Relaxed point defects in ZrCaCu2O4 (P2/c)

Each is one defect in a periodic cell, named by the atoms that it adds and removes. Nearby atoms may have rearranged, and its site needn't be the most stable one. Unless it was free, the lattice is the bulk crystal's, which may come from another functional.

Ca in place of one O atom (Ca9Cu16O31Zr8, charge -4), loosely relaxed in r2SCAN:
64
Lattice="4.17 -6.8966 5.5002 4.17 6.8966 5.5002 -3.766 0 11.0459" pbc="T T T"
O -0.252 0.645 3.369
Cu 1.498 1.873 3.862
Cu 1.517 -2.376 4.274
O 3.281 -2.412 4.628
O 3.113 0.715 4.804
O 3.379 4.446 4.923
O -1.038 -0.829 6.105
Zr 3.624 -6.04 6.8
Zr 3.597 0.833 6.832
Ca 3.919 -2.643 6.859
Ca 4.24 4.321 7.039
O 2.425 2.586 7.199
O 2.479 -4.39 7.318
Cu 0.541 -0.669 7.28
Cu 0.672 1.699 7.361
O 2.553 -0.968 7.499
Cu 5.963 -2.663 8.908
O 3.854 0.82 8.978
O -2.155 0.737 9.143
Cu 5.56 -0.265 9.27
Cu -0.19 0.5 9.266
O 3.955 4.543 9.281
Cu -0.297 -2.246 9.47
Zr 2.531 6.1 9.528
Ca 2.718 -4.373 9.614
Zr 2.393 -0.602 9.563
Ca 2.659 2.68 9.629
O 1.484 -2.429 9.967
O 1.326 4.489 10.063
O 7.256 0.714 10.273
O 1.354 0.823 10.574
Ca 5.401 -2.691 11.527
O 3.232 -0.872 11.513
O -2.874 -0.618 11.686
O 3.324 -4.284 11.904
O 3.131 2.537 11.883
Ca 1.762 -2.571 12.323
Cu -1.142 -0.557 12.256
Ca 1.758 4.322 12.369
Zr 2.148 -6.04 12.525
Zr 2.104 0.908 12.577
Cu -1.233 2.406 12.64
Cu 4.797 2.167 12.69
O 0.659 -4.521 12.801
O 6.574 -1.017 12.814
Cu 4.677 -0.284 12.85
O 0.611 2.386 12.928
O 0.534 -0.653 12.987
O 2.024 -2.351 14.628
O 2.038 0.789 14.704
O 2.063 4.553 14.686
Cu 4.063 0.729 14.814
Cu 3.807 -2.15 14.943
Ca 0.741 -4.311 15.095
Zr 0.724 -0.789 15.132
Zr 0.551 6.043 15.066
Ca 0.739 2.621 15.205
O 5.663 0.824 16
O 1.243 -0.667 17.141
O 1.248 -4.61 17.321
O 1.301 2.235 17.503
Cu 3.078 2.23 17.858
Cu 2.83 -0.91 18.25
O 4.743 -0.668 18.456

Ca in place of one O atom (Ca9Cu16O31Zr8, charge +3, atomic moments summing to 0.5 μB), loosely relaxed in r2SCAN:
64
Lattice="4.17 -6.8966 5.5002 4.17 6.8966 5.5002 -3.766 0 11.0459" pbc="T T T"
O -0.177 0.689 3.422
Cu 1.549 0.668 4.056
Cu 1.591 -2.333 4.235
O 3.344 -2.412 4.59
O 3.246 0.718 4.752
O 3.245 4.488 4.771
O -1.058 -0.768 6.211
Zr 3.643 -6.02 6.837
Ca 3.655 -2.614 6.819
Zr 3.623 0.858 6.815
Cu 0.626 -0.75 6.928
Ca 4.285 4.293 7.024
Cu 0.631 1.845 7.112
O 2.367 -4.478 7.338
O 2.395 2.518 7.254
O 2.358 -0.789 7.556
Cu 6.121 -2.262 8.804
O 3.994 0.712 8.946
O -2.033 0.706 9.011
O 4.034 4.513 9.245
Cu 5.73 0.546 9.521
Ca 2.608 -4.425 9.608
Cu -0.227 -2.344 9.563
Cu -0.309 0.729 9.573
Ca 2.768 2.653 9.623
Zr 2.676 5.988 9.6
Zr 2.547 -0.658 9.659
O 1.58 -2.408 9.994
O 1.415 4.467 10.076
O 7.405 0.691 10.256
O 1.361 0.815 10.307
Ca 5.497 -2.575 11.585
O 3.168 -0.704 11.682
O -2.885 -0.628 11.719
O 3.178 -4.489 11.888
O 3.053 2.435 11.918
Zr 1.878 -6.036 12.425
Ca 1.744 -2.599 12.352
Cu -1.197 -0.553 12.39
Cu 4.781 2.384 12.421
Ca 1.752 4.304 12.398
Zr 1.793 0.936 12.478
Cu -1.309 2.504 12.541
Cu 4.683 -0.175 12.714
O 0.572 -4.523 12.81
O 0.469 2.413 12.907
O 6.472 -0.856 12.953
O 0.497 -0.695 13.03
O 2.167 0.748 14.523
O 2.11 -2.405 14.634
O 2.137 4.51 14.741
Ca 0.821 -4.306 15.122
Cu 3.851 -2.377 15.092
Zr 0.837 -0.897 15.131
Cu 3.888 0.66 15.126
Ca 0.828 2.608 15.187
Zr 0.81 6.008 15.153
O 5.567 0.68 15.834
O 1.202 -0.719 17.23
O 1.155 -4.505 17.439
O 1.259 2.258 17.445
Cu 3.01 2.229 17.855
Cu 2.882 -0.736 17.96
O 4.613 -0.725 18.563

Ca in place of one O atom (Ca9Cu16O31Zr8, charge +1, atomic moments summing to 0.8 μB), loosely relaxed in r2SCAN:
64
Lattice="4.17 -6.8966 5.5002 4.17 6.8966 5.5002 -3.766 0 11.0459" pbc="T T T"
O -0.161 0.686 3.405
Cu 1.561 0.657 4.028
Cu 1.591 -2.339 4.212
O 3.354 -2.381 4.6
O 3.231 4.517 4.645
O 3.256 0.72 4.719
O -1.039 -0.845 6.193
Zr 3.638 -6.047 6.813
Ca 3.8 -2.618 6.842
Zr 3.541 0.892 6.803
Ca 4.056 4.283 6.934
Cu 0.64 -0.777 7.058
O 2.334 2.576 7.193
O 2.415 -4.448 7.323
Cu 0.6 1.6 7.258
O 2.466 -0.864 7.582
O 3.989 0.841 8.896
O -2.027 0.718 9.078
O 4.023 4.493 9.213
Cu 5.562 -2.085 9.345
Cu -0.174 0.635 9.419
Cu -0.209 -2.332 9.476
Cu 5.705 0.566 9.517
Ca 2.724 -4.355 9.61
Ca 2.681 2.63 9.595
Zr 2.704 6.01 9.616
Zr 2.829 -0.776 9.658
O 1.58 -2.366 9.954
O 1.383 4.497 10.028
O 7.388 0.699 10.245
O 1.486 0.675 10.338
O -2.917 -0.676 11.712
O 3.223 -0.806 11.808
O 3.24 -4.284 11.904
O 3.089 2.444 11.896
Ca 5.007 -2.651 11.983
Ca 1.557 -2.596 12.296
Cu -1.228 -0.556 12.407
Zr 1.848 0.884 12.424
Cu -1.239 2.292 12.387
Cu 4.831 2.446 12.387
Ca 1.722 4.304 12.365
Zr 2.078 -6.001 12.486
Cu 4.736 -0.004 12.718
O 0.58 -4.595 12.792
O 0.515 2.367 12.85
O 6.46 -0.845 12.965
O 0.475 -0.659 13.055
O 2.227 0.746 14.519
O 2.086 -2.42 14.579
O 2.148 4.503 14.688
Ca 0.795 -4.321 15.097
Cu 3.818 -2.352 15.062
Ca 0.801 2.621 15.139
Zr 0.772 5.989 15.106
Zr 0.883 -0.871 15.152
Cu 3.956 0.734 15.151
O 5.658 0.747 15.855
O 1.233 -0.667 17.223
O 1.188 -4.566 17.391
O 1.222 2.277 17.418
Cu 2.995 2.191 17.83
Cu 2.918 -0.643 17.976
O 4.673 -0.691 18.533

Ca in place of one O atom (Ca9Cu16O31Zr8, charge -3, atomic moments summing to 0.7 μB), loosely relaxed in r2SCAN:
64
Lattice="4.17 -6.8966 5.5002 4.17 6.8966 5.5002 -3.766 0 11.0459" pbc="T T T"
O -0.229 0.631 3.385
Cu 1.487 0.641 4.044
Cu 1.507 -2.286 4.246
O 3.284 -2.394 4.594
O 3.161 0.716 4.774
O 3.261 4.522 4.771
O -1.11 -0.824 6.107
Zr 3.606 -6.091 6.798
Ca 3.856 -2.658 6.827
Zr 3.513 0.855 6.859
Ca 4.173 4.294 7.019
O 2.428 2.685 7.138
O 2.453 -4.468 7.324
Cu 0.513 -0.68 7.269
Cu 0.718 1.695 7.314
O 2.554 -0.976 7.462
Cu 5.847 -2.296 8.91
O 3.854 0.802 8.941
O -2.101 0.748 9.137
Cu -0.138 0.478 9.233
Cu -0.21 -2.142 9.344
O 3.931 4.549 9.257
Cu 5.629 0.432 9.436
Zr 2.306 -0.674 9.522
Ca 2.758 -4.368 9.613
Ca 2.634 2.654 9.639
Zr 2.432 6.05 9.552
O 1.557 -2.51 10.02
O 1.32 4.438 10.118
O 7.312 0.675 10.237
O 1.361 0.845 10.569
O 3.195 -0.815 11.531
Ca 5.301 -2.596 11.575
O -2.85 -0.654 11.708
O 3.368 -4.255 11.869
O 3.115 2.517 11.917
Ca 1.764 -2.587 12.327
Cu -1.144 -0.57 12.366
Ca 1.735 4.299 12.39
Zr 2.202 -5.997 12.506
Zr 2.075 0.859 12.544
Cu -1.226 2.324 12.507
Cu 4.811 2.296 12.567
O 0.661 -4.545 12.815
O 6.588 -0.952 12.791
Cu 4.633 -0.258 12.939
O 0.556 2.358 12.939
O 0.554 -0.686 13.034
O 2.073 -2.385 14.663
O 2.047 0.806 14.705
O 2.089 4.476 14.728
Cu 3.89 -1.927 14.793
Cu 4.011 0.683 14.944
Ca 0.772 -4.309 15.093
Zr 0.789 6.005 15.117
Zr 0.837 -0.844 15.151
Ca 0.741 2.615 15.202
O 5.674 0.866 15.986
O 1.233 -0.659 17.212
O 1.221 -4.633 17.364
O 1.275 2.233 17.5
Cu 3.063 2.184 17.883
Cu 2.886 -0.681 18.069
O 4.671 -0.704 18.559

Ca in place of one O atom (Ca9Cu16O31Zr8, charge -5, atomic moments summing to 0.6 μB), loosely relaxed in r2SCAN:
64
Lattice="4.17 -6.8966 5.5002 4.17 6.8966 5.5002 -3.766 0 11.0459" pbc="T T T"
O -0.25 0.64 3.364
Cu 1.443 1.856 3.843
Cu 1.523 -2.375 4.277
O 3.285 -2.413 4.639
O 3.108 0.701 4.804
O 3.359 4.456 4.956
O -1.026 -0.836 6.101
Zr 3.63 -6.032 6.778
Zr 3.617 0.829 6.824
Ca 3.976 -2.64 6.883
Ca 4.241 4.326 7.033
O 2.431 2.576 7.2
O 2.49 -4.38 7.325
Cu 0.546 -0.666 7.291
Cu 0.666 1.698 7.356
O 2.565 -0.972 7.485
Cu 5.955 -2.688 8.93
O 3.865 0.838 8.96
O -2.148 0.74 9.156
Cu 5.475 -0.344 9.26
Cu -0.172 0.517 9.275
O 3.961 4.54 9.28
Cu -0.317 -2.226 9.465
Zr 2.534 6.109 9.529
Ca 2.726 -4.354 9.619
Zr 2.441 -0.635 9.56
Ca 2.659 2.67 9.624
O 1.461 -2.423 9.978
O 1.333 4.487 10.056
O 7.26 0.696 10.26
O 1.389 0.818 10.548
Ca 5.385 -2.697 11.554
O 3.193 -0.845 11.576
O -2.873 -0.621 11.684
O 3.334 -4.256 11.913
O 3.152 2.546 11.87
Ca 1.757 -2.566 12.331
Cu -1.143 -0.56 12.254
Ca 1.734 4.317 12.359
Zr 2.154 -6.048 12.534
Zr 2.108 0.91 12.569
Cu 4.81 2.172 12.691
Cu -1.263 2.571 12.71
O 0.656 -4.512 12.794
O 6.571 -1.025 12.827
Cu 4.693 -0.274 12.868
O 0.636 2.353 12.88
O 0.525 -0.656 12.997
O 2.026 -2.358 14.633
O 2.033 0.797 14.704
O 2.042 4.543 14.672
Cu 4.066 0.745 14.818
Cu 3.804 -2.16 14.965
Zr 0.535 6.028 15.042
Ca 0.73 -4.316 15.087
Zr 0.73 -0.787 15.142
Ca 0.668 2.625 15.162
O 5.68 0.835 16.002
O 1.261 -0.646 17.131
O 1.229 -4.629 17.285
O 1.301 2.248 17.472
Cu 3.08 2.266 17.827
Cu 2.845 -1.097 18.305
O 4.791 -0.613 18.435

Ca in place of one Cu atom (Ca9Cu15O32Zr8, charge +1), loosely relaxed in r2SCAN:
64
Lattice="4.17 -6.8966 5.5002 4.17 6.8966 5.5002 -3.766 0 11.0459" pbc="T T T"
O -0.158 0.792 3.485
Cu 1.61 -2.474 4.116
Ca 1.602 1.885 4.217
O 3.341 4.363 4.538
O 3.352 -2.439 4.578
O 3.41 0.793 4.778
O -0.987 -0.749 6.259
Zr 3.669 -6.052 6.892
Ca 3.672 -2.632 6.864
Zr 3.789 0.832 6.872
Ca 3.704 4.272 6.87
Cu 0.681 -0.729 7.008
Cu 0.619 2.333 6.959
O 2.401 2.332 7.229
O 2.369 -4.516 7.256
O 2.424 -0.745 7.572
O -1.983 0.681 9.008
O 4.083 0.726 8.989
O 4.036 -2.531 9.199
O 4.037 4.457 9.159
Ca 2.417 -4.324 9.557
Cu 5.778 -2.15 9.599
Cu -0.261 0.631 9.614
Cu 5.786 0.689 9.63
Ca 2.703 2.584 9.593
Cu -0.269 -2.215 9.653
Zr 2.818 -0.897 9.665
Zr 2.817 6.008 9.664
O 1.46 -2.34 10.134
O 1.481 4.506 10.092
O 1.44 0.69 10.278
O 7.491 0.732 10.271
O -2.955 -0.759 11.728
O 3.148 -0.73 11.749
O 3.102 -4.509 11.833
O 3.044 2.382 11.877
Cu -1.221 -0.749 12.314
Cu 4.801 2.34 12.27
Zr 1.851 -6.043 12.416
Ca 1.844 -2.609 12.416
Cu 4.85 -0.693 12.405
Zr 1.778 0.856 12.37
Cu -1.161 2.379 12.424
Ca 1.81 4.286 12.382
O 0.598 -4.508 12.921
O 0.457 -0.748 13.04
O 0.551 2.397 12.973
O 6.56 -0.762 13.054
O 2.225 0.64 14.444
O 2.152 -2.388 14.708
O 2.171 4.562 14.671
Zr 0.81 -0.888 15.139
Cu 3.902 0.54 15.14
Zr 0.802 5.999 15.138
Ca 0.938 -4.31 15.213
Cu 3.9 -2.346 15.15
Ca 1.216 2.578 15.243
O 5.574 0.642 15.847
O 1.248 -0.791 17.255
O 1.273 2.405 17.546
O 1.249 -4.536 17.553
Cu 2.946 -0.726 17.921
Cu 3.007 2.372 18.041
O 4.659 -0.735 18.546

Ca in place of one Zr atom (Ca9Cu16O32Zr7, charge -2), loosely relaxed in r2SCAN:
64
Lattice="4.17 -6.8966 5.5002 4.17 6.8966 5.5002 -3.766 0 11.0459" pbc="T T T"
O -0.14 0.694 3.694
Cu 1.613 -2.354 4.128
Cu 1.567 0.683 4.275
O 3.361 -2.37 4.556
O 3.352 4.463 4.579
O 3.324 0.735 4.784
O -1.041 -0.752 6.277
Ca 3.702 -6.012 6.876
Ca 3.702 -2.615 6.875
Cu 0.675 -0.686 6.896
Zr 3.701 0.888 6.875
Cu 0.677 2.342 6.891
Ca 3.702 4.326 6.876
O 2.424 2.409 7.351
O 2.345 -4.288 7.451
O 2.383 -0.7 7.546
O -1.957 0.709 8.976
O 4.068 0.731 8.972
O 4.031 -2.376 9.197
O 4.04 4.461 9.176
Cu 5.821 0.682 9.498
Ca 2.752 -4.31 9.634
Cu -0.275 -2.354 9.642
Cu 5.778 -2.355 9.633
Zr 2.743 -0.882 9.636
Cu -0.265 0.676 9.645
Ca 2.757 2.608 9.645
Zr 2.757 6.02 9.623
O 1.463 -2.382 10.135
O 7.533 0.698 10.063
O 1.463 4.452 10.147
O 1.438 0.741 10.302
O -2.827 -0.875 11.671
O 3.114 -0.732 11.73
O 3.092 2.387 11.92
O 3.097 -4.499 11.953
Cu -1.155 -0.763 12.341
Cu -1.174 2.482 12.338
Zr 1.82 -6.05 12.399
Ca 1.818 -2.613 12.398
Zr 1.818 0.886 12.399
Cu 4.82 2.482 12.447
Ca 1.819 4.292 12.396
Cu 4.788 -0.769 12.451
O 0.544 -4.496 12.85
O 0.55 2.39 12.882
O 6.458 -0.874 13.129
O 0.517 -0.729 13.069
O 2.193 0.738 14.498
O 2.159 -2.384 14.664
O 2.16 4.451 14.65
Ca 0.873 -4.31 15.172
Cu 3.897 -2.354 15.163
Zr 0.886 -0.878 15.168
Cu 3.891 0.678 15.166
Ca 0.871 2.605 15.162
Zr 0.866 6.021 15.182
O 5.586 0.711 15.826
O 1.297 -4.29 17.349
O 1.254 -0.704 17.255
O 1.217 2.405 17.455
Cu 2.964 -0.685 17.899
Cu 2.962 2.343 17.918
O 4.678 -0.749 18.524

Cu in place of one O atom (Ca8Cu17O31Zr8, charge +1), loosely relaxed in r2SCAN:
64
Lattice="4.17 -6.8966 5.5002 4.17 6.8966 5.5002 -3.766 0 11.0459" pbc="T T T"
O -0.181 0.785 3.472
Cu 1.603 -2.367 4.145
Cu 1.534 0.75 4.16
O 3.362 4.552 4.495
O 3.347 -2.406 4.62
O 3.267 0.733 4.789
O -0.963 -0.721 6.223
Ca 3.638 4.286 6.815
Zr 3.732 -6.023 6.853
Ca 3.771 -2.619 6.866
Cu 0.732 -0.742 6.949
Zr 3.724 0.869 6.861
Cu 0.662 2.155 6.926
O 2.424 -4.47 7.218
O 2.404 2.343 7.36
O 2.469 -0.802 7.616
O -1.938 0.766 8.97
O 4.084 0.785 8.983
O 4.042 4.484 9.119
Ca 2.282 -4.444 9.461
Cu -0.188 -2.268 9.533
Cu 5.72 -1.892 9.607
Cu -0.224 0.704 9.584
Cu 5.791 0.679 9.62
Ca 2.737 2.633 9.625
Zr 2.785 5.996 9.622
Zr 2.816 -0.761 9.714
O 1.571 -2.348 10.008
O 1.462 4.514 10.082
O 1.466 0.734 10.296
O 7.505 0.743 10.25
Cu 4.26 -3.056 10.818
O -2.933 -0.735 11.745
O 3.132 -4.438 11.754
O 3.086 -0.698 11.811
O 3.088 2.424 11.909
Cu 4.885 -0.854 12.214
Cu 4.854 2.447 12.244
Zr 1.88 -6.032 12.403
Ca 1.713 -2.563 12.364
Cu -1.236 -0.645 12.4
Zr 1.812 0.923 12.437
Cu -1.198 2.348 12.403
Ca 1.808 4.322 12.379
O 0.568 -4.514 12.814
O 0.538 2.443 12.882
O 6.546 -0.723 13.013
O 0.464 -0.688 13.055
O 2.142 0.752 14.515
O 2.13 -2.372 14.645
O 2.211 4.527 14.668
Ca 0.873 -4.285 15.135
Cu 3.879 -2.329 15.128
Zr 0.825 -0.874 15.147
Zr 0.893 6.026 15.144
Ca 0.855 2.644 15.166
Cu 3.795 0.603 15.272
O 5.526 0.605 15.853
O 1.264 -0.731 17.236
O 1.238 -4.504 17.424
O 1.216 2.398 17.451
Cu 2.966 -0.67 17.91
Cu 2.976 2.33 17.879
O 4.693 -0.679 18.536

Cu in place of one O atom (Ca8Cu17O31Zr8, charge +3), loosely relaxed in r2SCAN:
64
Lattice="4.17 -6.8966 5.5002 4.17 6.8966 5.5002 -3.766 0 11.0459" pbc="T T T"
Cu 1.54 -2.164 4.182
O 3.29 -2.34 4.606
O 3.345 4.534 4.61
O 3.203 0.774 4.773
Cu 1.377 0.215 5.147
O -1.093 -0.797 6.243
Zr 3.54 -5.994 6.599
Cu 0.694 2.271 6.798
Ca 3.664 -2.579 6.913
Zr 3.685 0.914 6.931
Ca 3.689 4.336 6.911
Cu 0.542 -0.761 7.084
O 2.421 -4.512 7.425
O 2.4 2.433 7.383
O 2.306 -0.714 7.597
O -1.982 0.746 8.989
O 4.023 0.733 8.985
O 4.009 -2.41 9.208
O 3.97 4.59 9.236
Cu 5.738 0.663 9.545
Cu 5.769 -2.353 9.641
Ca 2.602 -4.203 9.67
Cu -0.302 -2.257 9.694
Zr 2.761 -0.869 9.698
Cu -0.278 0.671 9.66
Ca 2.782 2.563 9.696
Zr 2.48 5.872 9.726
O 7.445 0.777 10.135
O 1.431 -2.342 10.167
O 1.366 4.339 10.179
O 1.418 0.729 10.354
O -2.973 -0.652 11.739
O 3.166 -0.705 11.801
O 3.112 -4.525 11.889
O 3.08 2.395 12.002
Cu -1.226 -0.726 12.286
Zr 1.806 -6.002 12.417
Ca 1.836 -2.585 12.419
Zr 1.811 0.868 12.43
Cu -1.276 2.415 12.36
Cu 4.855 -0.551 12.529
Cu 4.822 2.311 12.49
Ca 1.76 4.235 12.463
O 0.539 -4.484 12.826
O 0.441 2.361 12.923
O 0.433 -0.725 13.089
O 6.619 -0.573 13.166
Cu -1.347 0.809 14.074
O 2.154 0.724 14.542
O 2.101 -2.411 14.698
O 2.142 4.488 14.704
Ca 0.814 -4.25 15.101
Cu 3.891 0.665 15.14
Zr 0.883 6.002 15.121
Cu 3.819 -2.361 15.194
Zr 0.9 -0.888 15.218
Ca 0.889 2.628 15.233
O 5.618 0.733 15.781
O 1.211 -0.698 17.287
O 1.15 -4.515 17.415
O 1.195 2.419 17.505
Cu 2.939 -0.664 17.913
Cu 2.954 2.359 17.908
O 4.654 -0.729 18.553

Cu in place of one O atom (Ca8Cu17O31Zr8, charge -1), loosely relaxed in r2SCAN:
64
Lattice="4.17 -6.8966 5.5002 4.17 6.8966 5.5002 -3.766 0 11.0459" pbc="T T T"
O -0.15 0.743 3.438
Cu 1.555 0.624 4.14
Cu 1.596 -2.348 4.161
O 3.35 -2.392 4.611
O 3.359 4.59 4.606
O 3.265 0.703 4.805
O -0.944 -0.698 6.289
Cu 0.677 2.481 6.537
Zr 3.472 -6.066 6.76
Ca 3.714 -2.602 6.876
Zr 3.667 0.903 6.916
Ca 3.676 4.316 6.883
Cu 0.756 -0.768 7.018
O 2.356 2.44 7.24
O 2.356 -4.437 7.317
O 2.493 -0.782 7.665
Cu 5.295 -4.003 8.939
O 4.009 0.957 8.948
O -1.917 0.758 8.995
O 4.018 4.46 9.195
Ca 2.526 -4.353 9.601
Cu -0.126 -2.224 9.58
Ca 2.583 2.659 9.583
Cu -0.233 0.634 9.681
Zr 2.796 6.03 9.669
Zr 2.988 -0.701 9.832
Cu 5.496 -1.974 9.917
Cu 5.629 0.464 9.931
O 1.661 -2.293 10.04
O 7.544 0.785 10.162
O 1.438 4.571 10.18
O 1.465 0.751 10.34
O 3.036 -4.456 11.85
O -2.99 -0.686 11.788
Cu 4.991 -0.692 11.905
O 3.049 2.411 11.892
O 2.991 -0.684 11.955
Cu 4.817 2.295 12.247
Zr 1.855 -6.007 12.434
Ca 1.744 -2.564 12.384
Ca 1.861 4.327 12.448
Cu -1.295 -0.614 12.458
Zr 1.763 0.913 12.455
Cu -1.285 2.385 12.458
O 0.53 -4.498 12.866
O 0.48 2.481 12.885
O 0.403 -0.68 13.114
O 6.493 -0.747 13.153
O 2.138 0.79 14.554
O 2.136 -2.371 14.682
O 2.247 4.53 14.739
Ca 0.895 -4.285 15.158
Cu 3.854 -2.263 15.241
Zr 0.86 -0.85 15.184
Ca 0.771 2.661 15.173
Zr 0.869 6.027 15.168
Cu 3.813 0.65 15.301
O 5.564 0.668 15.856
O 1.248 -0.702 17.263
O 1.138 -4.569 17.438
O 1.204 2.405 17.436
Cu 2.988 -0.674 17.847
Cu 2.966 2.338 17.85
O 4.684 -0.715 18.559

Cu in place of one O atom (Ca8Cu17O31Zr8, charge -3), loosely relaxed in r2SCAN:
64
Lattice="4.17 -6.8966 5.5002 4.17 6.8966 5.5002 -3.766 0 11.0459" pbc="T T T"
Cu 0.842 1.562 3.448
Cu 1.652 -2.334 4.048
O 3.339 4.397 4.523
O 3.44 -2.579 4.563
Cu 1.811 -0.022 4.643
O 3.578 0.843 4.718
Cu 0.791 1.897 5.912
O -1.125 -0.819 6.409
O 4.914 2.415 6.525
Cu 0.768 -0.631 6.645
Zr 3.673 -6.011 6.733
Zr 3.455 0.903 6.807
Ca 3.668 -2.596 6.884
Ca 3.602 4.291 6.868
O 2.353 -4.503 7.304
O 2.238 2.437 7.295
O 2.355 -0.77 7.7
O -1.972 0.659 8.96
O 4.014 0.819 8.962
O 4.015 4.284 9.131
O 4.034 -2.374 9.201
Cu 5.767 0.884 9.481
Ca 2.541 -4.193 9.617
Cu 5.757 -3.035 9.606
Cu -0.263 -2.273 9.597
Cu -0.284 0.585 9.641
Ca 2.563 2.618 9.584
Zr 2.876 -0.831 9.697
Zr 3.206 6.054 9.781
O 7.476 0.785 10.145
O 1.57 4.638 10.078
O 1.448 -2.278 10.177
O 1.397 0.696 10.344
O -2.99 -0.749 11.632
O 3.223 -0.68 11.825
O 3.072 -4.476 11.934
O 3.003 2.424 11.913
Ca 1.657 4.297 12.335
Zr 1.85 -6.014 12.357
Ca 1.837 -2.581 12.421
Zr 1.746 0.851 12.438
Cu 4.758 2.346 12.366
Cu 4.893 -0.546 12.648
Cu -1.335 2.286 12.645
O 0.512 -4.5 12.853
O 0.451 -0.721 13.045
O 0.47 2.359 12.973
O 6.684 -0.585 13.215
Cu -1.823 -0.416 13.297
O 2.296 0.675 14.473
O 2.169 4.54 14.61
O 2.229 -2.324 14.678
Ca 1.032 -4.294 15.107
Cu 3.995 -2.156 15.093
Zr 0.743 -0.895 15.113
Cu 4.038 0.574 15.065
Zr 0.79 5.967 15.116
Ca 1.109 2.592 15.256
O 5.753 0.688 15.748
O 1.192 -4.452 17.338
O 1.14 -0.767 17.274
Cu 2.848 -0.667 17.895
Cu 2.885 2.322 18.077
O 4.56 -0.695 18.53

Cu in place of one O atom (Ca8Cu17O31Zr8, charge +2, atomic moments summing to 0.7 μB), loosely relaxed in r2SCAN:
64
Lattice="4.17 -6.8966 5.5002 4.17 6.8966 5.5002 -3.766 0 11.0459" pbc="T T T"
O -0.148 0.777 3.466
Cu 1.618 -2.347 4.103
Cu 1.574 0.727 4.126
O 3.342 4.538 4.494
O 3.361 -2.411 4.569
O 3.291 0.726 4.792
O -0.979 -0.725 6.215
Ca 3.698 -2.622 6.799
Zr 3.749 0.857 6.85
Ca 3.626 4.28 6.827
Zr 3.75 -6.029 6.854
Cu 0.712 -0.742 6.94
Cu 0.662 2.08 6.938
O 2.416 -4.488 7.229
O 2.404 2.3 7.371
O 2.452 -0.81 7.587
O -1.94 0.745 8.968
O 4.087 0.728 8.995
O 4.052 4.497 9.106
Ca 2.391 -4.46 9.487
Cu -0.178 -2.294 9.508
Cu -0.23 0.689 9.57
Cu 5.796 0.69 9.622
Ca 2.777 2.651 9.622
Zr 2.786 5.996 9.61
Zr 2.67 -0.704 9.669
Cu 5.756 -1.753 9.787
O 1.592 -2.395 9.989
O 1.467 4.512 10.064
O 7.511 0.74 10.249
O 1.443 0.77 10.303
Cu 4.286 -2.94 11.091
O -2.937 -0.748 11.737
O 3.139 -4.429 11.766
O 3.084 -0.712 11.763
O 3.087 2.422 11.904
Cu 4.87 -0.771 12.201
Ca 1.638 -2.571 12.346
Cu 4.845 2.406 12.26
Zr 1.859 -6.036 12.4
Cu -1.25 -0.635 12.421
Cu -1.214 2.348 12.411
Ca 1.789 4.314 12.368
Zr 1.821 0.936 12.482
O 0.553 -4.526 12.818
O 0.528 2.429 12.874
O 0.462 -0.671 13.047
O 6.523 -0.708 12.999
O 2.161 0.758 14.528
O 2.143 -2.372 14.608
O 2.209 4.516 14.669
Ca 0.901 -4.289 15.123
Cu 3.888 -2.328 15.099
Zr 0.85 -0.877 15.134
Zr 0.911 6.022 15.137
Ca 0.848 2.634 15.157
Cu 3.815 0.61 15.271
O 5.546 0.618 15.844
O 1.264 -0.762 17.237
O 1.223 -4.484 17.426
O 1.207 2.406 17.453
Cu 2.979 -0.673 17.874
Cu 2.958 2.33 17.905
O 4.693 -0.686 18.532

Cu in place of one O atom (Ca8Cu17O31Zr8, charge -2, atomic moments summing to 0.7 μB), loosely relaxed in r2SCAN:
64
Lattice="4.17 -6.8966 5.5002 4.17 6.8966 5.5002 -3.766 0 11.0459" pbc="T T T"
Cu 0.963 1.623 3.452
Cu 1.652 -2.399 4.037
O 3.41 -2.496 4.545
O 3.341 4.401 4.529
Cu 1.73 -0.07 4.646
O 3.53 0.797 4.72
Cu 0.773 1.855 5.95
O -1.126 -0.813 6.412
O 4.895 2.403 6.501
Zr 3.69 -6.013 6.722
Cu 0.724 -0.628 6.754
Zr 3.451 0.902 6.806
Ca 3.65 -2.592 6.876
Ca 3.587 4.288 6.868
O 2.373 -4.523 7.329
O 2.234 2.428 7.303
O 2.36 -0.774 7.679
O -1.972 0.679 8.972
O 4.022 0.803 8.959
O 4.044 4.308 9.131
O 4.019 -2.411 9.189
Cu 5.772 0.873 9.485
Ca 2.543 -4.201 9.627
Cu 5.757 -2.871 9.596
Cu -0.265 -2.272 9.594
Cu -0.278 0.579 9.645
Ca 2.596 2.602 9.584
Zr 2.871 -0.835 9.698
Zr 3.139 6.035 9.786
O 1.592 4.624 10.077
O 1.449 -2.28 10.169
O 7.479 0.787 10.15
O 1.409 0.69 10.343
O -2.996 -0.761 11.623
O 3.223 -0.693 11.816
O 3.059 -4.475 11.937
O 3.02 2.402 11.914
Zr 1.84 -6.009 12.376
Ca 1.811 -2.573 12.422
Zr 1.742 0.841 12.438
Cu 4.773 2.295 12.392
Ca 1.669 4.286 12.351
Cu 4.9 -0.541 12.623
Cu -1.318 2.29 12.581
O 0.494 -4.498 12.847
O 0.473 2.362 12.951
O 0.43 -0.705 13.075
O 6.687 -0.58 13.217
Cu -1.799 -0.321 13.251
O 2.303 0.69 14.481
O 2.164 4.524 14.614
O 2.25 -2.343 14.684
Ca 1.001 -4.28 15.101
Cu 4.015 -2.172 15.089
Zr 0.834 -0.871 15.127
Cu 4.045 0.57 15.061
Zr 0.811 5.973 15.104
Ca 1.069 2.584 15.233
O 5.755 0.678 15.755
O 1.183 -4.429 17.338
O 1.152 -0.765 17.276
Cu 2.853 -0.668 17.903
Cu 2.869 2.308 18.052
O 4.566 -0.7 18.527
